Relaxed point defects in BaHgGeSe4 (Ama2)

Each is one defect in a periodic cell, named by the atoms that it adds and removes. Nearby atoms may have rearranged, and its site needn't be the most stable one. Unless it was free, the lattice is the bulk crystal's, which may come from another functional.

Se in place of one Ge atom (Ba8Ge7Hg8Se33, charge +3, atomic moments summing to 0.6 μB), loosely relaxed in r2SCAN+rVV10:
56
Lattice="0 -11.0501 -6.7329 0 11.0501 -6.7329 11.2489 0 -6.7329" pbc="T T T"
Hg 8.524 -1.847 -17.291
Ba 11.236 -5.362 -16.684
Se 10.172 2.457 -15.572
Se 8.386 -4.787 -15.211
Se 8.414 -1.05 -14.873
Hg 9.007 3.933 -13.863
Ge 8.403 -3.085 -13.608
Ge 8.465 7.963 -13.605
Ba 5.557 -0.056 -13.485
Ba 11.184 -0.023 -13.362
Se 6.518 -2.997 -12.177
Se 10.283 -2.981 -12.17
Se 0.92 2.981 -12.164
Se 4.694 2.98 -12.156
Se 10.357 8.044 -12.182
Se 6.593 8.08 -12.159
Se 8.566 -10.326 -11.958
Se 8.302 0.719 -11.945
Se 2.811 -0.707 -11.753
Se 8.413 -6.507 -11.485
Se 2.809 -4.444 -11.455
Se 8.452 4.539 -11.484
Se 5.051 -8.318 -11.367
Hg 8.368 -1.861 -10.554
Hg 2.796 1.813 -10.604
Ge 8.391 -8.635 -10.417
Ge 8.472 2.414 -10.408
Ba 11.223 -5.493 -10.197
Ge 2.81 -2.396 -10.16
Ba 5.646 5.562 -10.204
Ba 5.633 -5.361 -9.953
Se 6.256 -8.688 -9.31
Se 10.611 2.365 -9.315
Se 6.688 2.463 -8.832
Se 0.941 8.467 -8.784
Se 4.695 8.486 -8.805
Se 0.947 -2.451 -8.709
Se 4.681 -2.445 -8.717
Se 2.812 -6.234 -8.451
Se 8.479 -4.79 -8.474
Se 2.816 4.84 -8.502
Se 8.451 -1.055 -8.138
Se 2.806 1.175 -8.104
Se 2.813 -10.01 -8.03
Hg 2.819 -3.733 -7.177
Hg 7.857 3.943 -7.13
Hg 2.845 7.607 -7.059
Ge 2.811 -7.924 -6.872
Se 2.828 3.22 -6.908
Ba 0.067 10.982 -6.755
Ba 5.679 -0.018 -6.627
Se 2.807 -0.814 -5.156
Se 2.808 -4.503 -4.727
Se 0.567 2.727 -4.64
Hg 2.804 1.545 -3.824
Ge 2.808 -2.455 -3.504

Se in place of one Ge atom (Ba8Ge7Hg8Se33, charge +1, atomic moments summing to 0.6 μB), loosely relaxed in r2SCAN+rVV10:
56
Lattice="0 -11.0501 -6.7329 0 11.0501 -6.7329 11.2489 0 -6.7329" pbc="T T T"
Hg 8.492 -1.828 -17.306
Se 10.213 2.458 -15.59
Se 8.419 -4.831 -15.192
Se 8.433 -1.07 -14.868
Hg 8.934 3.817 -13.86
Ge 8.421 -3.109 -13.612
Ge 8.446 7.94 -13.61
Ba 5.58 -0.006 -13.507
Ba 11.214 -0.001 -13.383
Se 6.529 -2.992 -12.187
Se 10.296 -2.989 -12.165
Se 0.905 3.011 -12.151
Se 4.711 3.016 -12.157
Se 6.578 8.064 -12.154
Se 10.345 8.056 -12.193
Se 8.531 -10.321 -11.92
Se 8.327 0.722 -11.921
Se 2.81 -0.625 -11.732
Se 8.438 -6.539 -11.475
Se 2.809 -4.415 -11.466
Se 8.423 4.51 -11.491
Hg 8.389 -1.843 -10.566
Hg 2.816 1.927 -10.513
Ge 8.541 2.409 -10.356
Ge 8.331 -8.645 -10.336
Ge 2.81 -2.359 -10.199
Ba 11.243 -5.5 -10.132
Ba 5.618 5.545 -10.134
Ba 0.002 -5.429 -10.019
Ba 5.612 -5.439 -10.012
Se 10.619 2.389 -9.259
Se 6.299 -8.635 -9.171
Se 0.936 -2.47 -8.751
Se 4.689 -2.469 -8.759
Se 6.683 2.454 -8.846
Se 0.926 8.511 -8.793
Se 4.699 8.516 -8.806
Se 2.802 4.866 -8.559
Se 8.442 -4.825 -8.462
Se 2.805 -6.215 -8.427
Se 8.43 -1.069 -8.133
Se 2.805 -9.991 -8.007
Se 2.804 1.147 -8.034
Hg 2.817 -3.678 -7.171
Hg 2.821 7.358 -7.186
Hg 7.892 3.839 -7.099
Ge 2.805 -7.9 -6.836
Se 2.839 3.211 -6.759
Ba 5.646 -0.005 -6.645
Se 2.804 -0.809 -5.142
Se 0.723 2.776 -4.869
Se 4.911 2.787 -4.902
Se 2.806 -4.494 -4.73
Hg 2.839 1.574 -3.776
Ge 2.808 -2.446 -3.493
Ba 0.038 -0.012 -0.033

Ba in place of one Se atom (Ba9Ge8Hg8Se31, charge +2), relaxed in r2SCAN+rVV10:
56
Lattice="0 -11.0501 -6.7329 0 11.0501 -6.7329 11.2489 0 -6.7329" pbc="T T T"
Hg 8.597 -1.867 -17.265
Ge 8.561 2.32 -16.938
Ba 11.17 5.628 -16.139
Se 6.546 2.405 -15.676
Se 10.321 2.489 -15.394
Se 8.509 -4.898 -15.126
Se 8.391 -1.109 -14.832
Hg 8.14 3.438 -13.855
Ge 8.43 -3.136 -13.574
Ge 8.344 7.938 -13.594
Ba 11.239 -0.153 -13.522
Ba 5.574 -0.02 -13.481
Se 4.666 3.068 -12.32
Se 10.331 8.085 -12.297
Se 6.465 -3.076 -12.229
Se 10.212 -3.019 -11.998
Se 6.568 8.073 -12.037
Se 8.561 -10.37 -11.839
Se 8.449 0.693 -11.76
Se 2.743 -0.64 -11.702
Se 2.893 -4.411 -11.576
Se 8.391 4.406 -11.516
Se 8.68 -6.636 -11.436
Hg 7.948 -1.787 -10.507
Hg 3.649 1.831 -10.394
Ge 2.746 -2.433 -10.214
Ge 8.548 2.419 -10.186
Ba 5.598 -5.592 -10.112
Ba 5.607 5.497 -10.147
Se 4.738 8.557 -9.009
Se 0.906 -2.758 -8.755
Se 4.713 -2.498 -8.843
Se 6.581 2.43 -8.802
Se 10.423 2.664 -8.787
Se 0.996 8.562 -8.705
Se 2.775 -6.312 -8.478
Se 2.91 4.818 -8.41
Se 8.215 -4.896 -8.324
Se 2.866 1.015 -8.16
Se 2.844 -10.019 -8.138
Se 8.397 -1.073 -8.116
Hg 3.231 -3.825 -7.178
Hg 3.167 7.531 -7.191
Hg 7.867 3.599 -6.966
Ge 2.904 3.059 -6.902
Ba 0.036 -5.665 -6.791
Ge 2.46 -8.024 -6.75
Ba 5.632 -0.052 -6.594
Se 0.972 2.854 -5.551
Se 4.726 2.947 -5.398
Se 2.764 -0.768 -5.153
Se 2.631 -4.555 -4.76
Hg 2.75 1.791 -3.813
Ba 0.055 5.482 -3.847
Ge 2.727 -2.437 -3.564
Ba 0.046 0.035 -0.117

Ba in place of one Se atom (Ba9Ge8Hg8Se31, charge +4), relaxed in r2SCAN+rVV10:
56
Lattice="0 -11.0501 -6.7329 0 11.0501 -6.7329 11.2489 0 -6.7329" pbc="T T T"
Se 10.332 2.683 -15.666
Se 6.488 2.435 -15.626
Se 8.409 -4.883 -15.305
Se 8.38 -1.115 -14.991
Hg 8.004 3.536 -13.883
Ge 8.411 -3.158 -13.753
Ba 11.171 0.045 -13.674
Ba 11.237 5.476 -13.66
Ba 5.667 -0.171 -13.474
Se 10.339 -2.948 -12.393
Se 6.442 7.959 -12.363
Se 6.575 -3.092 -12.251
Se 4.795 2.863 -12.109
Se 10.175 8.054 -12.113
Se 2.685 -0.786 -12.006
Se 8.454 -10.371 -11.864
Se 8.46 0.65 -11.947
Se 8.318 -6.622 -11.643
Se 2.677 -4.52 -11.588
Se 8.589 4.408 -11.562
Ba 11.237 -5.588 -10.754
Hg 8.499 -1.907 -10.687
Hg 3.356 1.339 -10.558
Hg 7.998 9.2 -10.648
Ge 8.459 -8.619 -10.345
Ge 2.692 -2.453 -10.343
Ge 8.484 2.316 -10.342
Ba 5.608 -5.482 -10.175
Ba 5.667 5.519 -10.18
Ba 0.078 -5.664 -9.723
Se 4.708 -2.382 -9.092
Se 6.511 2.436 -9.022
Se 4.704 8.539 -8.966
Se 0.943 -2.6 -8.79
Se 10.279 2.403 -8.801
Se 0.879 8.233 -8.83
Se 2.767 4.765 -8.555
Se 8.497 -4.897 -8.541
Se 8.358 -1.133 -8.257
Se 2.826 -10.031 -8.213
Se 2.99 -6.059 -8.156
Se 2.812 0.987 -8.123
Ge 3.558 -8.037 -7.333
Hg 8.231 3.612 -7.33
Hg 3.356 7.349 -7.162
Hg 3.11 -3.005 -7.089
Ge 8.398 -3.143 -6.982
Ba 11.139 -0.201 -6.918
Ge 2.86 3.069 -6.947
Ba 5.662 0 -6.783
Se 4.783 3.021 -5.546
Se 1.048 2.869 -5.384
Se 2.718 -0.813 -5.121
Se 2.889 -4.474 -4.977
Hg 3.164 1.662 -3.968
Ge 2.709 -2.572 -3.548

Ba in place of one Se atom (Ba9Ge8Hg8Se31, charge -2), relaxed in r2SCAN+rVV10:
56
Lattice="0 -11.0501 -6.7329 0 11.0501 -6.7329 11.2489 0 -6.7329" pbc="T T T"
Hg 8.7 -1.786 -17.236
Ge 8.551 2.515 -16.976
Se 6.645 2.551 -15.554
Se 10.432 2.72 -15.526
Se 8.477 -4.699 -15.154
Se 8.322 -0.949 -14.84
Hg 8.561 -7.255 -13.869
Hg 8.252 3.801 -13.907
Ge 8.392 -2.99 -13.586
Ba 5.395 0.005 -13.473
Ba 11.141 0.121 -13.398
Se 4.791 3.263 -12.515
Se 6.499 -2.912 -12.154
Se 10.321 8.098 -12.243
Se 10.252 -2.838 -12.116
Se 6.592 8.228 -12.078
Se 8.267 0.865 -11.855
Se 8.536 -10.245 -11.812
Se 8.361 -6.469 -11.455
Se 2.723 -4.226 -11.514
Se 2.526 -0.459 -11.543
Se 8.412 4.584 -11.484
Hg 8.317 -1.718 -10.529
Ba 5.451 -5.45 -10.156
Ba 2.8 2.549 -10.177
Ge 8.253 2.542 -10.231
Ba 0.019 -5.448 -10.128
Ba 11.101 -5.292 -10.103
Ge 2.654 -2.336 -10.13
Hg 5.433 0.091 -10.064
Ba 5.716 5.813 -10.134
Se 4.937 8.876 -9.134
Se 10.168 2.581 -8.828
Se 6.423 2.812 -8.683
Se 2.735 -6.159 -8.576
Se 0.794 -2.525 -8.639
Se 4.551 -2.52 -8.628
Se 8.297 -4.708 -8.473
Se 1.009 8.379 -8.522
Se 2.742 -9.921 -8.155
Se 8.337 -0.936 -8.091
Se 2.741 0.818 -7.736
Hg 3.475 6.194 -7.606
Hg 2.698 -3.775 -7.064
Ge 2.752 -7.831 -6.986
Ge 8.364 -3.009 -6.881
Ge 2.57 3.198 -6.923
Ba 5.503 0.104 -6.43
Se 0.744 -7.802 -5.73
Se 4.545 3.101 -5.393
Se 0.763 2.97 -5.249
Se 2.597 -0.885 -5.036
Se 2.766 -4.544 -4.564
Hg 2.753 1.677 -3.953
Ge 2.791 -2.433 -3.284
Ba 0.018 0.021 -0.088

Ba in place of one Se atom (Ba9Ge8Hg8Se31, charge -4), relaxed in r2SCAN+rVV10:
56
Lattice="0 -11.0501 -6.7329 0 11.0501 -6.7329 11.2489 0 -6.7329" pbc="T T T"
Hg 8.567 -1.427 -17.458
Ge 8.858 2.377 -17.005
Se 6.779 2.533 -15.532
Se 8.589 -4.703 -15.265
Se 8.452 -0.912 -14.91
Se 11.211 3.428 -14.843
Hg 8.669 3.556 -14.04
Hg 8.665 -7.277 -13.822
Ge 8.505 -2.986 -13.716
Ba 0.099 -0.005 -13.471
Ba 5.609 0.102 -13.496
Ba 11.171 0.266 -13.257
Se 6.529 -3.007 -12.358
Se 4.83 3.289 -12.407
Se 8.393 -10.219 -12.189
Se 10.308 -2.787 -12.218
Se 10.325 8.126 -12.229
Se 6.597 8.215 -12.172
Se 8.261 0.743 -11.688
Se 2.848 -4.257 -11.603
Se 8.46 4.533 -11.581
Se 8.364 -6.452 -11.479
Se 2.97 -0.384 -11.516
Hg 8.094 -2.132 -10.475
Ge 8.244 2.557 -10.254
Ba 11.083 -5.214 -10.204
Ge 2.872 -2.339 -10.227
Ba 5.828 5.809 -10.184
Ba 5.531 -5.588 -10.113
Hg 0.074 0.46 -10.01
Ba 2.853 2.8 -9.962
Se 4.965 8.764 -8.988
Se 4.745 -2.562 -8.755
Se 10.158 2.592 -8.817
Se 6.377 2.777 -8.781
Se 0.993 -2.498 -8.717
Se 1.036 8.438 -8.594
Se 2.76 -6.158 -8.504
Se 8.317 -4.719 -8.469
Se 8.474 -0.976 -8.246
Se 2.823 -9.954 -8.013
Hg 3.199 5.969 -7.842
Se 2.741 0.833 -7.705
Hg 2.821 -3.687 -7.083
Ge 2.822 -7.831 -6.901
Ge 8.42 -2.986 -6.926
Ba 5.571 0.031 -6.727
Ge 2.586 3.139 -6.638
Se 0.811 -7.845 -5.649
Se 4.852 2.917 -5.311
Se 2.746 -0.891 -5.035
Se 1.018 2.757 -4.775
Se 2.856 -4.533 -4.601
Hg 3.268 1.565 -3.774
Ba 0.088 5.601 -3.501
Ge 2.879 -2.441 -3.29

Ba in place of one Se atom (Ba9Ge8Hg8Se31, charge +3, atomic moments summing to 0.7 μB), relaxed in r2SCAN+rVV10:
56
Lattice="0 -11.0501 -6.7329 0 11.0501 -6.7329 11.2489 0 -6.7329" pbc="T T T"
Se 6.283 2.515 -15.564
Se 10.288 2.692 -15.591
Se 8.428 -4.879 -15.324
Se 8.35 -1.093 -14.98
Hg 8.035 3.484 -13.907
Ge 8.398 -3.159 -13.771
Ba 11.22 5.452 -13.652
Ba 11.16 0.032 -13.643
Ba 5.592 -0.162 -13.453
Se 10.311 -2.966 -12.381
Se 6.551 -3.102 -12.279
Se 6.458 7.968 -12.338
Se 4.846 2.866 -12.071
Se 10.191 8.057 -12.14
Se 2.638 -0.706 -11.953
Se 8.537 -10.383 -11.943
Se 8.423 0.652 -11.949
Se 8.321 -6.617 -11.632
Se 2.654 -4.478 -11.596
Se 8.582 4.404 -11.565
Hg 8.45 -1.921 -10.692
Hg 8.058 9.256 -10.669
Hg 3.367 1.517 -10.513
Ge 8.438 -8.656 -10.359
Ge 2.663 -2.404 -10.345
Ge 8.467 2.321 -10.339
Ba 5.552 -5.454 -10.164
Ba 5.664 5.488 -10.178
Ba 0.13 -5.695 -9.69
Se 4.699 -2.337 -9.116
Se 6.524 2.439 -8.969
Se 4.701 8.525 -8.974
Se 0.869 8.193 -8.88
Se 0.931 -2.598 -8.774
Se 10.278 2.393 -8.822
Se 8.483 -4.893 -8.544
Se 2.766 4.747 -8.508
Se 8.346 -1.129 -8.266
Se 2.799 -9.963 -8.152
Se 2.977 -6.064 -8.15
Se 2.788 0.971 -8.117
Ge 4.03 -8.014 -7.579
Hg 8.243 3.598 -7.304
Hg 3.327 7.382 -7.166
Hg 3.141 -3.115 -7.139
Ge 8.395 -3.141 -6.985
Ba 11.195 -0.226 -7.012
Ge 2.838 3.033 -6.909
Ba 5.653 -0.009 -6.765
Se 4.754 2.987 -5.503
Se 1.027 2.856 -5.355
Se 2.723 -0.839 -5.154
Se 2.902 -4.504 -4.983
Ba 0.006 -5.63 -4.04
Hg 3.162 1.596 -3.901
Ge 2.719 -2.588 -3.579

Ba in place of one Se atom (Ba9Ge8Hg8Se31, charge -1, atomic moments summing to 0.7 μB), relaxed in r2SCAN+rVV10:
56
Lattice="0 -11.0501 -6.7329 0 11.0501 -6.7329 11.2489 0 -6.7329" pbc="T T T"
Hg 8.642 -1.758 -17.236
Ge 8.565 2.511 -16.989
Se 6.661 2.547 -15.564
Se 10.451 2.697 -15.536
Se 8.433 -4.671 -15.196
Se 8.354 -0.921 -14.835
Hg 8.531 -7.186 -13.908
Hg 8.276 3.744 -13.894
Ge 8.395 -2.977 -13.606
Ba 5.441 0.009 -13.5
Ba 11.203 0.136 -13.355
Se 4.769 3.237 -12.489
Se 6.514 -2.907 -12.156
Se 10.268 -2.849 -12.154
Se 10.305 8.118 -12.201
Se 6.555 8.202 -12.08
Se 8.557 -10.242 -11.827
Se 8.313 0.848 -11.842
Se 2.557 -0.47 -11.616
Se 8.356 -6.476 -11.465
Se 2.764 -4.265 -11.502
Se 8.438 4.576 -11.49
Hg 8.346 -1.753 -10.534
Ba 11.076 -5.33 -10.172
Ge 2.685 -2.312 -10.172
Ba 2.698 2.494 -10.23
Ge 8.291 2.538 -10.233
Ba 5.682 5.709 -10.181
Ba 0.014 -5.418 -10.091
Ba 5.522 -5.4 -10.076
Hg 5.455 0.129 -10.108
Se 10.189 2.599 -8.824
Se 0.827 -2.467 -8.679
Se 6.45 2.79 -8.688
Se 4.673 8.42 -8.687
Se 2.763 -6.164 -8.596
Se 4.556 -2.47 -8.645
Se 0.862 8.391 -8.642
Se 8.342 -4.73 -8.422
Se 2.758 -9.927 -8.174
Se 8.351 -0.969 -8.097
Se 2.812 0.946 -7.675
Hg 2.803 6.217 -7.592
Hg 2.697 -3.764 -7.114
Ge 2.754 -7.833 -7.001
Ge 8.368 -3.02 -6.849
Ge 2.803 3.298 -6.839
Ba 5.596 0.119 -6.478
Se 0.717 -7.792 -5.798
Se 0.869 3.118 -5.35
Se 4.684 3.116 -5.296
Se 2.741 -0.848 -4.96
Se 2.747 -4.553 -4.618
Hg 2.73 1.788 -3.925
Ge 2.749 -2.493 -3.298
Ba 0.005 0.027 -0.107

Hg in place of one Se atom (Ba8Ge8Hg9Se31, charge +2), relaxed in r2SCAN+rVV10:
56
Lattice="0 -11.0501 -6.7329 0 11.0501 -6.7329 11.2489 0 -6.7329" pbc="T T T"
Hg 8.505 -1.846 -17.308
Se 10.778 2.346 -16.129
Se 6.824 2.354 -15.619
Se 8.474 -4.805 -15.244
Se 8.356 -1.081 -14.87
Hg 8.845 -7.208 -13.949
Hg 7.891 3.728 -13.781
Ge 8.431 -3.128 -13.622
Ge 8.332 7.885 -13.591
Ba 11.175 0.011 -13.526
Ba 5.542 -0.1 -13.439
Se 4.805 3.104 -12.338
Se 6.525 -3.089 -12.203
Se 10.306 -2.982 -12.185
Se 10.266 7.965 -12.215
Se 6.498 8.052 -12.113
Se 8.419 -10.369 -11.98
Se 8.366 0.671 -11.82
Se 2.703 -0.44 -11.671
Se 8.429 -6.544 -11.521
Se 2.763 -4.325 -11.499
Hg 1.095 2.574 -11.5
Se 8.434 4.422 -11.425
Hg 8.367 -1.924 -10.569
Ge 8.633 -8.658 -10.452
Ge 2.728 -2.277 -10.238
Ge 8.373 2.344 -10.217
Ba 5.496 -5.55 -10.086
Hg 4.104 2.013 -10.147
Ba 11.122 -5.338 -9.971
Ba 5.623 5.596 -10.044
Se 10.337 2.448 -8.851
Se 4.661 8.58 -8.88
Se 0.868 -2.517 -8.787
Se 4.638 -2.482 -8.829
Se 0.914 8.51 -8.76
Se 6.578 2.523 -8.679
Se 2.772 4.825 -8.505
Se 8.293 -4.912 -8.408
Se 2.667 -6.257 -8.248
Se 2.772 1.132 -8.17
Se 2.749 -10.002 -8.113
Se 8.33 -1.148 -8.142
Hg 2.8 -3.525 -7.152
Hg 2.943 7.375 -7.216
Ge 2.787 3.153 -6.868
Ge 2.698 -8.033 -6.77
Ba 11.195 -0.184 -6.831
Ba 5.529 -0.038 -6.671
Se 0.879 3 -5.486
Se 4.649 3.017 -5.41
Se 2.692 -0.686 -5.082
Se 2.738 -4.468 -4.773
Hg 2.732 1.881 -3.813
Ge 2.73 -2.413 -3.534
Ba 0.036 5.524 -3.395

Hg in place of one Se atom (Ba8Ge8Hg9Se31, charge -2), loosely relaxed in r2SCAN+rVV10:
56
Lattice="0 -11.0501 -6.7329 0 11.0501 -6.7329 11.2489 0 -6.7329" pbc="T T T"
Hg 8.444 -1.844 -17.283
Ge 8.429 2.421 -16.976
Se 10.328 2.569 -15.552
Se 6.564 2.496 -15.492
Se 8.443 -4.807 -15.261
Se 8.4 -1.056 -14.846
Hg 8.426 -7.356 -13.916
Hg 8.395 3.605 -13.881
Ge 8.423 -3.131 -13.639
Ge 8.383 7.937 -13.618
Ba 5.515 -0.09 -13.525
Se 10.279 -2.96 -12.181
Se 10.27 8.029 -12.174
Se 6.517 8.118 -12.17
Se 6.561 -3.003 -12.133
Se 4.66 2.94 -12.144
Se 0.89 2.958 -12.096
Se 8.449 -10.328 -11.831
Se 2.775 -0.747 -11.833
Se 8.339 0.732 -11.843
Se 2.8 -4.474 -11.554
Se 8.37 -6.57 -11.474
Se 8.426 4.477 -11.48
Hg 8.434 -1.808 -10.553
Hg 2.78 1.715 -10.51
Ge 2.782 -2.5 -10.29
Ge 8.376 2.422 -10.238
Ba 5.564 5.595 -10.227
Ba 11.179 -5.412 -10.114
Ba 5.512 -5.569 -10.021
Se 4.676 8.615 -8.973
Se 0.881 -2.528 -8.845
Se 4.656 -2.518 -8.813
Se 10.251 2.507 -8.775
Se 6.487 2.599 -8.811
Se 2.757 -6.253 -8.39
Se 8.372 -4.837 -8.442
Se 2.743 -9.997 -8.084
Se 8.386 -1.048 -8.107
Se 2.79 1.157 -8.051
Hg 2.477 6.276 -7.926
Hg 2.744 -3.637 -7.186
Hg 5.318 5.65 -6.9
Ge 2.758 -7.959 -6.825
Ge 2.837 3.392 -6.823
Ba 0.004 10.973 -6.764
Ba 0.007 0.053 -6.708
Ba 5.57 0.076 -6.736
Se 0.84 2.926 -5.324
Se 2.808 -0.767 -5.217
Se 4.718 2.852 -5.191
Se 2.724 -4.457 -4.751
Hg 2.708 1.7 -3.858
Ge 2.712 -2.365 -3.504
Ba 0.057 5.487 -3.397
Se 0.634 -2.22 -2.447

Hg in place of one Se atom (Ba8Ge8Hg9Se31, charge +1, atomic moments summing to 0.7 μB), loosely relaxed in r2SCAN+rVV10:
56
Lattice="0 -11.0501 -6.7329 0 11.0501 -6.7329 11.2489 0 -6.7329" pbc="T T T"
Hg 8.514 -1.834 -17.307
Ge 8.538 2.393 -17.039
Se 6.604 2.423 -15.633
Se 10.438 2.518 -15.648
Se 8.469 -4.825 -15.24
Se 8.357 -1.077 -14.867
Hg 8.753 -7.296 -13.934
Hg 7.958 3.677 -13.842
Ge 8.418 -3.133 -13.639
Ge 8.373 7.89 -13.606
Ba 5.509 -0.047 -13.455
Ba 11.197 -0.01 -13.52
Se 4.795 3.139 -12.34
Se 6.52 -3.042 -12.213
Se 10.29 -2.993 -12.19
Se 10.293 7.99 -12.21
Se 6.536 8.07 -12.129
Se 8.501 -10.342 -11.899
Se 8.363 0.676 -11.848
Se 2.704 -0.464 -11.666
Se 8.449 -6.59 -11.503
Se 2.784 -4.339 -11.529
Se 8.455 4.419 -11.473
Hg 0.992 2.385 -11.22
Hg 8.37 -1.897 -10.574
Ge 2.759 -2.297 -10.243
Hg 3.976 2.123 -10.177
Ge 8.383 2.356 -10.247
Ba 5.561 -5.511 -10.133
Ba 5.65 5.596 -10.093
Ba 11.161 -5.41 -10.019
Se 10.327 2.446 -8.858
Se 4.67 8.569 -8.895
Se 0.889 -2.539 -8.801
Se 4.666 -2.49 -8.833
Se 0.926 8.499 -8.826
Se 6.582 2.535 -8.713
Se 2.785 -6.261 -8.47
Se 2.805 4.784 -8.508
Se 8.336 -4.892 -8.429
Se 2.816 1.106 -8.159
Se 2.747 -9.957 -8.105
Se 8.373 -1.125 -8.138
Hg 2.816 -3.748 -7.266
Hg 2.913 7.388 -7.244
Ge 2.801 3.123 -6.851
Ge 2.602 -7.918 -6.755
Ba 5.589 -0.025 -6.677
Se 0.896 2.991 -5.464
Se 4.68 3.018 -5.421
Se 2.742 -0.67 -5.114
Se 2.762 -4.48 -4.794
Hg 2.751 1.892 -3.793
Ge 2.764 -2.408 -3.587
Ba 0.04 5.522 -3.398
Ba -0.001 -0.154 -0.111

Hg in place of one Se atom (Ba8Ge8Hg9Se31, charge -1, atomic moments summing to 0.7 μB), loosely relaxed in r2SCAN+rVV10:
56
Lattice="0 -11.0501 -6.7329 0 11.0501 -6.7329 11.2489 0 -6.7329" pbc="T T T"
Hg 8.436 -1.855 -17.288
Ge 8.394 2.408 -16.996
Se 10.299 2.55 -15.577
Se 6.531 2.512 -15.521
Se 8.465 -4.798 -15.227
Se 8.414 -1.056 -14.854
Hg 8.455 -7.391 -13.934
Hg 8.403 3.656 -13.931
Ge 8.451 -3.109 -13.617
Ge 8.378 7.952 -13.631
Ba 5.533 -0.082 -13.541
Ba 11.246 0.05 -13.475
Se 10.323 -2.963 -12.172
Se 0.877 2.944 -12.15
Se 4.652 2.933 -12.174
Se 10.266 8.037 -12.187
Se 6.508 8.119 -12.183
Se 6.584 -2.985 -12.121
Se 8.397 -10.335 -11.854
Se 8.36 0.73 -11.878
Se 2.768 -0.729 -11.85
Se 8.348 -6.585 -11.499
Se 2.794 -4.438 -11.525
Se 8.438 4.476 -11.509
Hg 2.771 1.706 -10.566
Hg 8.467 -1.787 -10.548
Ge 2.771 -2.445 -10.271
Ge 8.384 2.417 -10.272
Ba 5.611 5.559 -10.253
Ba 11.193 -5.507 -10.155
Ba 0.029 -5.522 -10.112
Ba 5.525 -5.53 -10.013
Se 4.688 8.487 -8.892
Se 0.887 -2.506 -8.815
Se 4.636 -2.487 -8.788
Se 10.269 2.503 -8.818
Se 6.504 2.582 -8.832
Se 8.396 -4.809 -8.477
Se 2.753 -6.255 -8.426
Se 2.743 -10.008 -8.125
Se 8.357 -1.027 -8.109
Se 2.75 1.284 -8.069
Hg 2.565 6.288 -7.686
Hg 2.741 -3.676 -7.189
Ge 2.757 -7.969 -6.862
Ge 2.675 3.467 -6.851
Hg 5.46 5.661 -6.908
Ba 11.223 -0.067 -6.777
Ba 5.506 0.092 -6.724
Se 0.783 2.968 -5.342
Se 4.585 3.006 -5.32
Se 2.733 -0.769 -5.092
Se 2.753 -4.508 -4.748
Hg 2.694 1.787 -3.861
Ge 2.762 -2.454 -3.466
Se 0.836 -2.586 -2.108

Hg in place of one Ge atom (Ba8Ge7Hg9Se32, charge -2), relaxed in r2SCAN+rVV10:
56
Lattice="0 -11.0501 -6.7329 0 11.0501 -6.7329 11.2489 0 -6.7329" pbc="T T T"
Hg 8.421 -1.85 -17.259
Ge 8.442 2.408 -16.931
Se 10.368 2.542 -15.544
Se 6.622 2.538 -15.406
Se 8.436 -4.834 -15.161
Se 8.448 -1.063 -14.821
Hg 8.348 -7.432 -13.835
Hg 8.542 3.614 -13.836
Ge 8.444 -3.124 -13.594
Ge 8.426 7.925 -13.593
Ba 0.016 -0.011 -13.458
Ba 5.603 -0.007 -13.454
Se 10.333 -2.973 -12.162
Se 0.92 2.995 -12.16
Se 4.702 2.994 -12.155
Se 6.54 8.085 -12.157
Se 6.572 -3.004 -12.134
Se 10.301 8.042 -12.139
Se 2.808 -0.764 -11.94
Se 8.448 -10.343 -11.79
Se 8.423 0.706 -11.789
Se 2.809 -4.492 -11.545
Se 8.448 -6.582 -11.429
Se 8.421 4.466 -11.431
Hg 8.457 -1.85 -10.527
Hg 2.786 1.874 -10.505
Ge 2.809 -2.427 -10.33
Ge 8.426 2.408 -10.197
Ba 5.586 -5.592 -10.086
Ba 5.593 5.563 -10.105
Se 0.909 -2.54 -8.893
Se 4.717 -2.533 -8.903
Se 6.508 2.551 -8.802
Se 4.708 8.572 -8.838
Se 10.253 2.533 -8.68
Se 2.814 4.894 -8.695
Se 2.811 -6.174 -8.356
Se 8.434 -4.836 -8.427
Se 2.811 0.781 -8.261
Se 2.81 -9.967 -8.109
Se 8.42 -1.065 -8.089
Hg 2.812 7.19 -7.32
Hg 2.821 -3.433 -7.19
Ge 2.816 -7.941 -6.855
Hg 2.778 3.101 -6.857
Ba 0.065 0.057 -6.728
Ba 5.558 0.066 -6.728
Se 0.697 2.869 -5.161
Se 4.918 2.893 -5.194
Se 2.814 -0.647 -5.051
Se 2.811 -4.396 -4.844
Hg 2.829 2.092 -3.783
Ge 2.813 -2.376 -3.53
Ba 0.031 -5.488 -3.37
Ba 0.034 5.459 -3.349
Se 0.918 -2.481 -2.104
